Relaxed structures from a DFT study of a Si dangling bond (backed by three O) near the interface of SiO2 on Si(001) (model 2)

They can include metastable forms and reference structures, such as a clean host or a free molecule. Learned potentials proposed many of the starting structures, and made any amorphous part.

A reaction's end (H8NO84Si167, net moment 1 μB), relaxed in r2SCAN:
260
Lattice="12.1738 0 0 0 12.1738 0 0.0833 -0.0539 29.9199" pbc="T T T"
H 12.115 8.145 0.057
Si 9.069 6.927 0.222
Si 7.024 10.726 0.564
Si 4.104 5.211 0.682
O 7.854 7.92 0.655
Si 0.941 0.388 0.833
O 8.587 5.548 0.917
O 3.838 6.764 1.048
H 3.503 1.212 1.125
Si 10.055 2.984 1.086
Si 11.164 7.725 1.103
O 2.044 11.391 1.137
Si 4.888 1.736 1.244
Si 0.02 4.059 1.231
Si 10.913 11.623 1.263
Si 7.314 8.811 1.95
O 2.982 9.071 1.871
Si 6.136 0.032 2.229
Si 8.73 4.566 2.228
Si 1.135 2.305 2.313
Si 4.732 3.736 2.389
Si 3.533 7.622 2.41
Si 9.914 1.129 2.479
Si 12.056 6.036 2.467
Si 10.991 9.631 2.465
Si 2.51 10.533 2.453
Si 6.741 4.247 3.535
Si 5.582 7.971 3.499
Si 7.927 0.637 3.638
Si 9.029 9.163 3.62
Si 4.343 11.467 3.62
Si 2.954 2.977 3.696
Si 1.796 6.648 3.707
Si 10.267 5.432 3.815
Si 0.634 10.195 3.828
Si 11.638 1.785 3.879
Si 6.125 6.1 4.889
Si 3.675 1.135 4.981
Si 7.306 2.453 4.989
Si 9.641 7.323 5.04
Si 4.936 9.682 5.011
Si 8.49 10.967 5.015
Si 2.389 4.814 5.057
Si 0.045 12.078 5.131
Si 10.964 3.633 5.157
Si 1.218 8.403 5.169
Si 5.486 1.804 6.35
Si 4.291 5.455 6.306
Si 1.889 0.536 6.419
Si 9.108 3.007 6.425
Si 7.855 6.676 6.395
Si 11.499 7.859 6.435
Si 3.101 9.068 6.399
Si 6.702 10.333 6.399
Si 10.332 11.511 6.404
Si 0.611 4.244 6.485
Si 4.879 3.635 7.713
Si 3.679 7.245 7.741
Si 6.096 12.158 7.735
Si 9.736 1.168 7.759
Si 1.246 2.372 7.767
Si 8.499 4.848 7.759
Si 12.142 6.064 7.816
Si 7.281 8.504 7.759
Si 10.937 9.701 7.778
Si 2.48 10.893 7.771
Si 7.921 0.555 9.108
Si 11.58 1.754 9.114
Si 3.066 3.013 9.108
Si 6.686 4.224 9.12
Si 10.316 5.436 9.148
Si 1.836 6.691 9.114
Si 5.467 7.891 9.123
Si 9.108 9.093 9.119
Si 0.619 10.307 9.109
Si 4.292 11.546 9.114
Si 2.445 4.85 10.446
Si 3.666 1.179 10.482
Si 7.289 2.364 10.457
Si 10.941 3.578 10.458
Si 6.098 6.074 10.466
Si 9.727 7.29 10.485
Si 1.225 8.511 10.499
Si 4.875 9.73 10.478
Si 8.527 10.919 10.484
Si 12.193 12.108 10.504
Si 9.116 2.939 11.806
Si 0.601 4.235 11.774
Si 4.274 5.456 11.806
Si 7.911 6.703 11.842
Si 11.546 7.913 11.846
Si 3.049 9.159 11.848
Si 6.697 10.34 11.835
Si 1.858 0.54 11.861
Si 5.483 1.769 11.855
Si 10.362 11.479 11.861
Si 1.256 2.426 13.112
Si 8.504 4.802 13.087
Si 12.121 6.048 13.125
Si 3.686 7.307 13.126
Si 9.711 1.113 13.197
Si 4.91 3.637 13.168
Si 7.349 8.57 13.21
Si 6.032 12.101 13.25
Si 10.982 9.694 13.308
Si 2.436 10.917 13.323
Si 11.604 1.787 14.419
Si 1.802 6.715 14.372
Si 3.082 3.022 14.481
Si 6.742 4.253 14.524
Si 10.269 5.407 14.463
Si 5.513 7.918 14.495
Si 7.867 0.499 14.584
Si 9.145 9.12 14.685
Si 0.613 10.312 14.738
Si 4.264 11.476 14.734
Si 2.541 4.956 15.682
Si 7.397 2.424 15.841
Si 10.965 3.575 15.77
Si 6.35 6.18 15.819
Si 3.663 1.265 15.936
Si 9.402 7.083 15.877
Si 12.186 0.123 15.955
Si 1.16 8.326 15.968
Si 4.841 9.533 16.083
Si 8.491 10.945 16.112
O 7.863 6.638 16.452
Si 0.606 4.464 16.928
Si 4.217 6.006 17.025
Si 10.127 0.238 17.144
Si 11.486 7.263 17.119
Si 5.549 1.982 17.167
Si 9.351 2.562 17.168
Si 1.8 0.896 17.325
Si 3.207 8.195 17.282
Si 6.74 9.907 17.487
O 12.126 5.83 17.597
O 5.292 3.292 18.103
O 6.014 0.83 18.223
H 2.171 11.948 18.227
Si 1.449 2.985 18.487
O 11.34 8.04 18.543
O 9.121 3.292 18.666
Si 4.25 4.381 18.699
O 2.993 8.522 18.896
Si 5.988 11.562 18.92
O 2.866 3.595 19.057
O 9.931 10.145 19.183
Si 7.263 8.378 19.324
Si 10.586 11.621 19.253
O 8.82 7.843 19.428
O 6.246 7.106 19.502
Si 10.242 8.613 19.546
O 4.538 11.35 19.62
O 0.437 2.897 19.766
O 12.12 11.642 19.815
O 4.87 4.912 20.105
O 7.08 11.674 20.157
Si 8.906 3.227 20.261
O 9.712 0.155 20.454
Si 2.932 8.32 20.498
H 7.04 9.196 20.546
O 7.875 2.001 20.611
Si 5.363 6.348 20.649
Si 8.179 0.454 20.769
O 2.349 0.021 20.851
O 10.298 2.911 21.014
O 8.22 4.51 20.972
O 4.056 7.25 20.998
O 1.432 7.926 20.962
O 10.944 8.628 20.998
Si 3.672 11.253 20.973
Si 11.895 2.739 21.189
O 3.254 9.724 21.229
Si 0.759 12.082 21.157
O 0.132 1.275 21.747
Si 12.184 7.891 21.732
O 11.734 6.344 21.813
O 6.298 6.003 21.946
O 4.606 11.703 22.219
O 0.167 3.821 22.288
Si 7.322 4.795 22.308
O 0.603 10.953 22.281
N 8.136 -0.027 22.524
O 6.549 3.421 22.742
H 7.496 11.369 22.682
H 9.072 11.809 22.768
Si 12.034 5.252 22.952
H 7.876 0.693 23.213
O 0.079 8.613 23.199
O 8.246 5.179 23.59
Si 12.208 10.19 23.566
O 1.163 5.76 23.739
Si 4.617 -0.024 23.77
O 4.981 1.546 23.765
O 10.684 10.756 23.815
O 10.82 5.252 24.003
Si 6.107 2.642 24.09
O 3.181 11.853 24.431
Si 9.433 4.769 24.624
O 5.797 11.374 24.559
O 7.383 1.801 24.712
O 9.564 3.151 24.775
O 0.964 10.49 24.862
O 8.233 10.578 24.85
O 3.253 5.148 25.016
O 5.61 6.316 24.977
O 6.309 8.851 24.964
O 5.534 3.708 25.134
Si 9.752 11.051 25.122
Si 1.669 5.354 25.205
O 9.653 0.504 25.262
Si 6.725 10.348 25.394
Si 8.838 1.899 25.477
Si 4.752 5.06 25.533
Si 2.391 10.937 25.505
O 0.98 3.928 25.604
Si 6.048 7.567 25.902
O 3.302 9.659 25.895
O 9.209 5.448 26.075
O 1.314 6.568 26.22
O 10.37 10.121 26.258
O 2.925 2.435 26.559
O 7.395 7.234 26.724
O 0.459 1.509 26.819
Si 1.381 2.87 26.776
O 2.165 11.729 26.887
O 8.674 2.186 27.041
O 4.863 7.882 26.951
O 6.639 10.523 27.001
O 4.731 5.131 27.143
H 3.613 2.585 27.218
Si 8.288 6.01 27.289
Si 3.73 8.964 27.312
O 12.04 8.447 27.518
Si 1.112 7.372 27.619
Si 11.166 9.82 27.632
Si 0.921 0.198 27.695
O 7.307 4.8 27.759
O 12.042 11.16 27.88
O 2.436 8.251 27.956
O 5.457 2.889 28.093
O 1.136 3.655 28.146
Si 5.78 4.483 28.18
O 5.486 0.275 28.275
O 4.402 10.033 28.333
Si 5.816 10.85 28.404
O 9.275 0.109 28.48
O 9.165 6.575 28.524
Si 8.852 1.673 28.563
O 0.931 6.226 28.754
O 10.011 9.751 28.781
Si 5.849 1.646 29.078
O 1.291 0.727 29.176
O 7.447 1.763 29.341
Si 1.32 4.73 29.322
O 9.87 2.613 29.384
O 5.502 5.101 29.632
Si 9.39 11.066 29.602
O 2.9 4.662 29.739

A reaction's end (H8NO84Si167, net moment 1 μB), relaxed in HSE06:
260
Lattice="12.1738 0 0 0 12.1738 0 0.0833 -0.0539 29.9199" pbc="T T T"
H 12.094 8.165 0.081
Si 9.04 6.942 0.237
Si 7.03 10.744 0.579
Si 4.101 5.251 0.683
O 7.83 7.928 0.696
Si 0.924 0.407 0.851
O 8.585 5.575 0.967
Si 10.041 3.006 1.109
O 3.893 6.801 1.088
Si 11.138 7.747 1.117
H 3.512 1.223 1.19
Si 12.175 4.091 1.239
O 2.038 11.428 1.173
Si 4.9 1.751 1.257
Si 10.907 11.638 1.3
O 2.983 9.098 1.908
Si 7.308 8.84 1.972
Si 6.146 0.051 2.242
Si 1.121 2.338 2.317
Si 8.727 4.586 2.262
Si 4.735 3.76 2.384
Si 3.541 7.652 2.434
Si 9.914 1.151 2.506
Si 12.039 6.062 2.483
Si 10.986 9.645 2.493
Si 2.509 10.561 2.474
Si 5.582 8.004 3.531
Si 6.731 4.268 3.556
Si 9.025 9.184 3.644
Si 4.35 11.493 3.633
Si 7.926 0.66 3.659
Si 2.951 3.006 3.69
Si 1.788 6.673 3.712
Si 10.267 5.454 3.844
Si 0.632 10.216 3.845
Si 11.64 1.814 3.893
Si 6.124 6.124 4.909
Si 3.673 1.164 4.984
Si 7.302 2.476 5.008
Si 4.935 9.715 5.035
Si 8.488 10.992 5.034
Si 2.385 4.837 5.06
Si 9.633 7.346 5.06
Si 0.044 12.103 5.138
Si 10.967 3.654 5.177
Si 1.219 8.423 5.18
Si 4.285 5.477 6.315
Si 1.891 0.562 6.423
Si 5.481 1.827 6.36
Si 9.106 3.032 6.439
Si 7.85 6.699 6.414
Si 11.497 7.882 6.44
Si 3.099 9.09 6.412
Si 6.702 10.358 6.417
Si 10.333 11.534 6.412
Si 0.615 4.269 6.496
Si 6.093 0.01 7.744
Si 4.877 3.658 7.721
Si 9.738 1.189 7.765
Si 1.248 2.395 7.775
Si 8.493 4.872 7.772
Si 12.138 6.087 7.824
Si 3.678 7.269 7.75
Si 7.275 8.527 7.773
Si 10.934 9.722 7.785
Si 2.48 10.917 7.776
Si 7.922 0.578 9.109
Si 11.582 1.775 9.118
Si 3.066 3.033 9.117
Si 6.681 4.249 9.13
Si 1.831 6.714 9.121
Si 5.463 7.915 9.133
Si 9.105 9.111 9.125
Si 0.618 10.329 9.111
Si 4.291 11.567 9.12
Si 10.312 5.46 9.155
Si 3.669 1.197 10.488
Si 7.291 2.384 10.456
Si 10.938 3.599 10.457
Si 2.442 4.874 10.45
Si 6.094 6.102 10.479
Si 9.721 7.311 10.493
Si 1.223 8.534 10.502
Si 4.871 9.754 10.489
Si 8.526 10.938 10.483
Si 12.191 12.128 10.503
Si 9.115 2.954 11.806
Si 0.597 4.257 11.769
Si 4.268 5.484 11.815
Si 11.541 7.939 11.847
Si 6.699 10.365 11.836
Si 1.857 0.556 11.86
Si 5.492 1.782 11.852
Si 7.906 6.725 11.857
Si 3.043 9.183 11.855
Si 10.361 11.491 11.859
Si 1.243 2.443 13.098
Si 4.92 3.652 13.148
Si 8.495 4.812 13.089
Si 12.123 6.073 13.117
Si 3.671 7.337 13.138
Si 9.708 1.122 13.189
Si 7.352 8.602 13.216
Si 10.979 9.717 13.318
Si 2.426 10.934 13.335
Si 6.039 12.123 13.255
Si 11.603 1.777 14.403
Si 3.083 3.039 14.434
Si 10.275 5.42 14.441
Si 1.782 6.753 14.387
Si 6.741 4.246 14.531
Si 5.511 7.955 14.491
Si 7.879 0.513 14.59
Si 9.136 9.168 14.705
Si 4.263 11.498 14.725
Si 0.601 10.334 14.758
Si 2.571 4.974 15.632
Si 10.98 3.578 15.721
Si 6.353 6.201 15.79
Si 9.399 7.102 15.849
Si 3.65 1.298 15.897
Si 7.407 2.421 15.866
Si 12.16 0.142 15.972
Si 1.124 8.347 16.009
Si 4.837 9.561 16.088
Si 8.494 10.995 16.159
O 7.866 6.649 16.408
Si 0.653 4.416 16.858
Si 4.222 6.045 16.987
Si 11.459 7.206 17.149
Si 10.106 0.311 17.227
Si 5.52 1.997 17.155
Si 9.376 2.627 17.169
Si 1.808 0.897 17.305
Si 3.196 8.219 17.286
O 12.159 5.778 17.479
Si 6.713 9.979 17.507
O 5.337 3.376 17.997
H 2.21 11.939 18.18
O 5.783 0.85 18.267
Si 1.496 2.983 18.461
O 9.205 3.443 18.614
Si 4.283 4.418 18.647
O 11.231 7.712 18.666
O 3.004 8.497 18.901
O 10.332 10.105 18.897
O 2.924 3.597 18.974
Si 5.904 11.585 18.977
Si 10.695 11.628 19.29
Si 7.203 8.498 19.394
O 6.289 7.145 19.518
O 8.783 8.112 19.576
Si 10.305 8.647 19.56
O 4.492 11.245 19.671
O 0.526 2.953 19.756
Si 8.28 0.52 19.875
O 12.202 11.777 19.868
O 4.892 4.95 20.045
Si 8.98 3.269 20.216
O 7.003 11.764 20.19
O 8.005 1.996 20.447
Si 2.929 8.294 20.509
O 9.664 12.089 20.488
Si 5.396 6.361 20.641
H 6.82 9.316 20.566
O 2.405 0.063 20.911
O 10.382 2.936 20.924
O 1.442 7.837 20.941
O 8.273 4.508 20.976
O 4.09 7.261 20.996
O 11.035 8.764 20.987
Si 3.658 11.212 21.048
Si 0.82 0.008 21.232
Si 11.964 2.822 21.175
O 3.158 9.7 21.253
Si 12.214 7.949 21.747
O 0.237 1.4 21.789
O 6.314 5.962 21.924
O 11.644 6.448 21.866
O 0.183 3.949 22.238
Si 7.336 4.747 22.294
O 4.595 11.59 22.295
H 9.06 7.462 22.391
O 0.631 11.07 22.352
O 6.572 3.37 22.684
H 9.024 9.03 22.809
Si 11.991 5.331 22.966
N 8.844 8.095 23.148
O 0.189 8.69 23.181
H 7.85 8.03 23.319
O 8.218 5.145 23.592
Si 12.229 10.249 23.596
O 4.973 1.536 23.718
Si 4.615 -0.027 23.806
O 1.115 5.836 23.759
O 10.706 10.747 23.829
Si 6.105 2.622 24.046
O 10.793 5.248 24.018
O 3.155 11.912 24.459
Si 9.404 4.777 24.638
O 5.711 11.404 24.712
O 7.327 1.862 24.8
O 9.547 3.171 24.801
O 8.195 10.642 24.818
O 0.961 10.53 24.912
O 5.461 3.744 25.003
O 3.221 5.235 25.012
O 5.596 6.357 24.968
O 6.305 8.878 25.008
Si 9.718 11.092 25.061
Si 1.64 5.423 25.213
O 9.646 0.534 25.252
Si 6.727 10.384 25.412
Si 8.809 1.905 25.463
Si 4.732 5.085 25.476
Si 2.384 10.997 25.535
O 0.967 3.997 25.631
Si 6.017 7.59 25.923
O 3.287 9.72 25.94
O 9.169 5.472 26.083
O 1.285 6.628 26.237
O 10.3 10.196 26.267
O 2.902 2.477 26.545
Si 1.372 2.925 26.783
O 7.332 7.229 26.782
O 0.443 1.574 26.857
O 4.809 7.885 26.949
O 2.147 11.788 26.92
O 8.7 2.186 27.048
O 6.678 10.518 27.041
O 4.737 5.11 27.091
H 3.607 2.613 27.184
Si 8.254 6.014 27.3
Si 3.71 8.991 27.329
O 12.012 8.512 27.527
Si 1.077 7.436 27.623
Si 11.125 9.884 27.604
Si 0.892 0.246 27.705
O 7.296 4.789 27.78
O 12.008 11.216 27.88
O 2.407 8.299 27.98
O 5.421 2.888 28.104
O 1.161 3.705 28.165
Si 5.759 4.48 28.152
O 5.48 0.267 28.312
O 4.423 10.022 28.365
Si 5.828 10.847 28.408
O 9.283 0.151 28.546
Si 8.844 1.708 28.567
O 9.124 6.574 28.552
O 0.892 6.282 28.761
O 10.01 9.793 28.799
Si 5.84 1.651 29.075
O 1.254 0.749 29.204
O 7.431 1.786 29.339
Si 1.291 4.795 29.325
O 9.834 2.655 29.422
O 5.457 5.112 29.598
Si 9.393 11.091 29.624
O 2.848 4.745 29.81

A reaction's end (H8NO84Si167, net moment 1 μB), relaxed in HSE06:
260
Lattice="12.1738 0 0 0 12.1738 0 0.0833 -0.0539 29.9199" pbc="T T T"
H 12.107 8.166 0.07
Si 9.051 6.939 0.222
Si 7.028 10.744 0.57
Si 4.107 5.254 0.674
O 7.84 7.922 0.686
Si 0.939 0.413 0.838
O 8.604 5.566 0.948
Si 10.06 3.011 1.145
O 3.894 6.804 1.074
Si 11.147 7.75 1.104
H 3.53 1.23 1.174
Si 4.917 1.76 1.248
Si 0.017 4.099 1.247
O 2.049 11.432 1.162
Si 10.917 11.647 1.29
O 2.993 9.104 1.894
Si 7.317 8.838 1.959
Si 6.156 0.055 2.233
Si 1.136 2.34 2.311
Si 8.736 4.599 2.261
Si 4.745 3.767 2.376
Si 3.549 7.657 2.42
Si 9.93 1.147 2.517
Si 12.051 6.074 2.478
Si 10.996 9.651 2.478
Si 2.519 10.566 2.463
Si 6.739 4.278 3.547
Si 5.59 8.008 3.517
Si 9.034 9.192 3.629
Si 4.358 11.499 3.621
Si 7.933 0.664 3.654
Si 2.964 3.011 3.681
Si 1.799 6.683 3.703
Si 10.276 5.468 3.837
Si 0.641 10.222 3.831
Si 11.658 1.818 3.892
Si 6.132 6.133 4.898
Si 3.683 1.169 4.972
Si 7.31 2.484 4.995
Si 2.394 4.844 5.045
Si 4.944 9.72 5.02
Si 8.495 10.995 5.023
Si 9.641 7.359 5.05
Si 0.056 12.106 5.131
Si 10.976 3.663 5.163
Si 1.228 8.432 5.168
Si 5.489 1.834 6.346
Si 4.293 5.485 6.3
Si 1.901 0.567 6.41
Si 9.114 3.04 6.423
Si 7.857 6.709 6.401
Si 11.505 7.894 6.427
Si 3.108 9.099 6.397
Si 6.708 10.364 6.404
Si 10.341 11.542 6.398
Si 0.623 4.279 6.48
Si 6.1 0.018 7.728
Si 9.743 1.198 7.748
Si 4.884 3.666 7.704
Si 3.684 7.276 7.733
Si 1.255 2.404 7.756
Si 8.502 4.88 7.755
Si 12.146 6.097 7.806
Si 7.281 8.535 7.76
Si 10.942 9.733 7.771
Si 2.49 10.925 7.762
Si 7.927 0.589 9.093
Si 11.588 1.786 9.097
Si 3.07 3.043 9.096
Si 6.688 4.256 9.109
Si 10.321 5.47 9.135
Si 1.837 6.723 9.101
Si 5.467 7.922 9.117
Si 9.112 9.123 9.109
Si 0.626 10.339 9.094
Si 4.298 11.577 9.103
Si 7.293 2.395 10.439
Si 10.949 3.609 10.435
Si 2.446 4.882 10.428
Si 3.672 1.209 10.466
Si 6.1 6.106 10.456
Si 9.728 7.322 10.471
Si 1.23 8.543 10.481
Si 4.874 9.763 10.468
Si 8.53 10.95 10.466
Si 12.197 12.141 10.481
Si 1.86 0.571 11.837
Si 5.49 1.796 11.835
Si 9.123 2.97 11.777
Si 0.605 4.264 11.752
Si 4.272 5.488 11.788
Si 7.911 6.735 11.827
Si 11.55 7.947 11.823
Si 3.047 9.194 11.835
Si 6.699 10.376 11.813
Si 10.368 11.506 11.838
Si 1.256 2.453 13.087
Si 4.913 3.663 13.135
Si 8.501 4.827 13.058
Si 12.127 6.08 13.095
Si 3.681 7.341 13.106
Si 9.718 1.145 13.16
Si 7.351 8.608 13.184
Si 6.036 12.134 13.229
Si 10.985 9.727 13.289
Si 2.426 10.951 13.306
Si 11.609 1.8 14.386
Si 3.088 3.045 14.443
Si 10.276 5.432 14.418
Si 1.795 6.756 14.351
Si 7.882 0.534 14.543
Si 6.745 4.266 14.494
Si 5.512 7.962 14.463
Si 9.137 9.173 14.66
Si 0.606 10.347 14.729
Si 4.257 11.509 14.7
Si 2.557 4.989 15.629
Si 10.98 3.597 15.711
Si 7.406 2.441 15.818
Si 6.357 6.21 15.763
Si 9.4 7.117 15.819
Si 12.168 0.158 15.949
Si 3.664 1.295 15.904
Si 1.144 8.354 15.96
Si 4.832 9.57 16.048
Si 8.497 11.005 16.087
O 7.872 6.653 16.382
Si 0.627 4.471 16.869
Si 4.229 6.042 16.97
Si 5.557 1.987 17.146
Si 9.369 2.614 17.129
Si 11.466 7.265 17.102
Si 10.125 0.288 17.163
Si 1.8 0.924 17.295
Si 3.205 8.218 17.257
Si 6.729 9.978 17.432
O 12.127 5.831 17.507
O 5.315 3.347 18.004
O 5.955 0.844 18.216
H 2.178 11.972 18.185
Si 1.466 3.015 18.451
O 9.174 3.4 18.583
Si 4.274 4.41 18.634
O 11.275 7.939 18.556
O 3.004 8.487 18.872
Si 6.009 11.585 18.944
O 2.896 3.619 18.968
O 10.044 10.161 19.045
Si 7.236 8.451 19.305
Si 10.568 11.668 19.298
O 6.271 7.151 19.543
O 8.79 7.952 19.507
Si 10.252 8.657 19.546
O 4.558 11.343 19.63
O 0.479 2.978 19.736
O 12.123 11.722 19.803
O 4.883 4.939 20.033
O 7.135 11.639 20.107
Si 8.919 3.207 20.176
O 7.924 1.961 20.372
O 9.689 0.089 20.51
Si 2.939 8.305 20.482
Si 5.375 6.344 20.647
O 2.363 0.013 20.817
Si 8.148 0.446 20.88
O 10.323 2.891 20.907
O 8.241 4.47 20.94
O 1.439 7.905 20.933
O 4.06 7.236 20.987
O 10.989 8.707 20.97
Si 3.681 11.245 20.975
Si 11.909 2.787 21.145
Si 0.776 12.13 21.147
O 3.248 9.713 21.191
O 0.21 1.354 21.716
Si 12.198 7.937 21.72
O 11.691 6.412 21.827
O 6.291 5.934 21.924
H 7.49 9.157 21.983
O 0.118 3.889 22.243
O 4.574 11.662 22.246
Si 7.349 4.747 22.279
O 0.602 11.028 22.288
N 7.85 0.285 22.524
H 7.631 8.848 22.649
O 6.636 3.364 22.744
H 7.568 11.547 22.843
Si 11.995 5.3 22.942
H 8.566 0.637 23.137
O 0.128 8.668 23.17
O 8.255 5.21 23.548
Si 12.219 10.24 23.561
O 1.127 5.785 23.733
Si 4.628 -0.017 23.777
O 4.979 1.546 23.757
O 10.705 10.757 23.837
O 10.804 5.279 24.015
Si 6.115 2.624 24.088
O 3.177 11.897 24.442
Si 9.409 4.787 24.606
O 5.735 11.377 24.648
O 9.528 3.174 24.747
O 0.977 10.519 24.859
O 8.213 10.592 24.854
O 7.292 1.915 24.961
O 5.429 3.756 25.003
O 3.201 5.246 25.042
O 5.579 6.362 24.964
O 6.308 8.869 25.004
Si 9.725 11.095 25.076
O 9.607 0.543 25.236
Si 1.618 5.411 25.209
Si 6.719 10.372 25.412
Si 8.816 1.941 25.502
Si 4.716 5.096 25.483
Si 2.39 10.985 25.504
O 0.95 3.985 25.637
Si 6.016 7.585 25.918
O 3.29 9.707 25.923
O 9.168 5.468 26.06
O 1.236 6.626 26.213
O 10.326 10.21 26.275
O 2.892 2.46 26.552
Si 1.363 2.915 26.787
O 7.342 7.222 26.761
O 0.436 1.562 26.855
O 2.139 11.773 26.888
O 4.824 7.893 26.96
O 6.651 10.529 27.033
O 8.833 2.245 27.077
O 4.737 5.128 27.099
H 3.605 2.625 27.173
Si 8.259 6.006 27.286
Si 3.708 8.989 27.319
O 12.007 8.507 27.53
Si 1.07 7.426 27.61
Si 11.135 9.884 27.62
Si 0.904 0.238 27.698
O 7.299 4.784 27.766
O 12.023 11.209 27.903
O 2.405 8.284 27.955
O 5.417 2.895 28.093
Si 5.762 4.485 28.148
O 1.155 3.692 28.17
O 5.475 0.275 28.313
O 4.403 10.032 28.358
Si 5.811 10.853 28.407
O 9.287 0.155 28.542
O 9.13 6.57 28.535
Si 8.881 1.72 28.585
O 0.896 6.273 28.748
O 10.008 9.794 28.801
Si 5.849 1.662 29.063
O 1.282 0.748 29.19
O 7.442 1.805 29.303
Si 1.297 4.79 29.322
O 9.861 2.647 29.463
O 5.471 5.113 29.597
Si 9.392 11.096 29.625
O 2.859 4.743 29.794
